Relaxed structures: C2/c Ta2O5(110) on I4/mmm Ba4Sb2O(001)

3 cells of Ta2O5(110) on 4 of Ba4Sb2O(001), with [1-12] along [1-10]; the film is strained by +4.9% and −4.5% in the plane and −0.9% along its normal. The learned potential PET-MAD placed the film on the substrate, for up to three pairs of terminations. DFT then relaxed up to 6 Å on each side of the interface, with the rest of the substrate held and the rest of the film rigid, and the same atoms of each slab alone.

The strained slab of C2/c Ta2O5(110) alone (120 O and 48 Ta atoms), relaxed in r2SCAN+rVV10:
168
Lattice="5.2513 5.2513 0 -10.5025 10.5025 0 0 0 30.24" pbc="T T F"
O -5.724 8.07 6.518
O 1.277 8.07 6.518
O -7.475 13.321 6.518
O -0.667 2.5 6.653
O -2.418 7.752 6.653
O -4.168 13.003 6.653
Ta 1.13 2.915 7.116
Ta -7.622 8.166 7.116
Ta -0.62 8.166 7.116
O -1.776 4.746 7.555
O -3.526 9.998 7.556
O -5.276 15.249 7.556
Ta -2.426 2.902 7.708
O 0.84 4.584 7.691
Ta -4.176 8.153 7.708
O -7.912 9.835 7.691
O -0.911 9.835 7.691
Ta -5.927 13.405 7.708
O 1.385 1.778 8.512
O -0.366 7.03 8.512
O -2.116 12.281 8.512
O -4.258 6.477 8.577
O 2.743 6.477 8.577
O -6.009 11.728 8.577
O -3.668 3.747 9.058
O 3.333 3.747 9.058
Ta -0.681 5.196 9.053
O -5.419 8.998 9.058
Ta -9.433 10.447 9.053
Ta -2.432 10.447 9.053
O -0.986 3.242 9.42
O -2.736 8.493 9.42
O -4.487 13.744 9.42
O -0.413 0.572 10.117
Ta -4.201 5.215 10.096
Ta 2.801 5.215 10.096
O -2.163 5.824 10.117
Ta -5.951 10.466 10.096
O -3.913 11.075 10.117
O 0.916 5.112 10.222
O -7.836 10.364 10.222
O -0.835 10.364 10.222
O 1.398 2.465 11.09
O -7.354 7.716 11.09
O -0.353 7.716 11.09
Ta -0.544 2.433 11.189
O -4.289 7.015 11.236
O 2.712 7.015 11.236
Ta -2.295 7.684 11.189
O -6.04 12.266 11.236
Ta -4.045 12.935 11.189
O -3.642 4.335 11.896
O 3.36 4.335 11.896
O -5.392 9.587 11.896
O -1.022 3.896 12.16
O -2.772 9.148 12.16
O -4.523 14.399 12.16
Ta -5.91 7.619 12.304
Ta 1.092 7.619 12.304
Ta -7.66 12.87 12.304
O -0.324 1.22 12.685
O -2.075 6.471 12.685
O -3.825 11.723 12.685
O 0.885 5.96 13.086
O -7.867 11.212 13.086
O -0.866 11.212 13.086
Ta -2.281 4.812 13.468
Ta 4.721 4.812 13.468
Ta -4.031 10.063 13.468
O 1.584 3.284 13.612
O -7.169 8.535 13.612
O -0.167 8.535 13.612
O -2.8 2.846 13.874
O -4.551 8.097 13.874
O -6.301 13.348 13.874
O -3.897 5.417 14.515
O 3.105 5.417 14.515
O -5.647 10.668 14.515
Ta 1.121 4.752 14.611
Ta -7.631 10.003 14.611
Ta -0.63 10.003 14.611
O -0.832 4.721 14.704
O -9.585 9.973 14.704
O -2.583 9.973 14.704
O -0.325 2.058 15.536
O -2.075 7.31 15.536
O -3.826 12.561 15.536
Ta -4.027 7.279 15.629
Ta 2.975 7.279 15.629
Ta -5.777 12.53 15.629
O -6.013 6.616 15.724
O 0.989 6.616 15.724
O -7.763 11.867 15.724
O 1.643 3.936 16.365
O -7.109 9.188 16.365
O -0.108 9.188 16.365
O -2.739 3.497 16.629
O -4.489 8.748 16.629
O -6.24 14 16.629
Ta 1.125 1.969 16.773
Ta -0.625 7.22 16.773
Ta -2.376 12.471 16.773
O -3.792 6.072 17.153
O 3.21 6.072 17.153
O -5.542 11.324 17.153
O -0.832 5.561 17.555
O -9.585 10.813 17.555
O -2.583 10.813 17.555
Ta -3.998 4.413 17.937
Ta 3.004 4.413 17.937
Ta -5.748 9.664 17.937
O -0.134 2.885 18.081
O -1.884 8.136 18.081
O -3.634 13.387 18.081
O -6.268 7.698 18.343
O 0.734 7.698 18.343
O -8.018 12.949 18.343
Ta -0.609 4.348 19.047
O 1.38 5.023 19.006
Ta -9.361 9.599 19.047
Ta -2.36 9.599 19.047
O -7.372 10.274 19.006
O -0.37 10.274 19.006
O -2.551 4.323 19.144
O -4.302 9.575 19.144
O -6.052 14.826 19.144
O -3.832 6.916 20.02
O 3.17 6.916 20.02
O -5.582 12.167 20.02
O -0.752 6.211 20.125
O -9.504 11.462 20.125
O -2.502 11.462 20.125
Ta -5.713 6.821 20.16
Ta 1.289 6.821 20.16
Ta -7.463 12.072 20.16
O -0.183 3.54 20.821
O -1.933 8.791 20.821
O -3.684 14.043 20.821
Ta -0.486 1.581 21.189
O 2.51 3.049 21.178
Ta -2.236 6.832 21.189
O -6.242 8.3 21.178
O 0.759 8.3 21.178
Ta -3.987 12.083 21.189
O -2.562 5.004 21.73
O 4.439 5.004 21.73
O 1.334 5.564 21.677
O -4.313 10.255 21.73
O -7.418 10.815 21.677
O -0.416 10.815 21.677
Ta 1.258 3.873 22.522
Ta -7.494 9.125 22.522
Ta -0.493 9.125 22.522
O -2.01 2.18 22.552
O -3.761 7.431 22.552
O -5.511 12.682 22.552
O 0.619 2.034 22.675
O -1.131 7.285 22.675
O -2.881 12.536 22.675
Ta -2.303 3.854 23.113
Ta -4.054 9.106 23.113
Ta -5.804 14.357 23.113
O -0.514 4.277 23.584
O -9.266 9.528 23.584
O -2.264 9.528 23.584
O 2.812 3.955 23.72
O -5.94 9.206 23.72
O 1.062 9.206 23.72
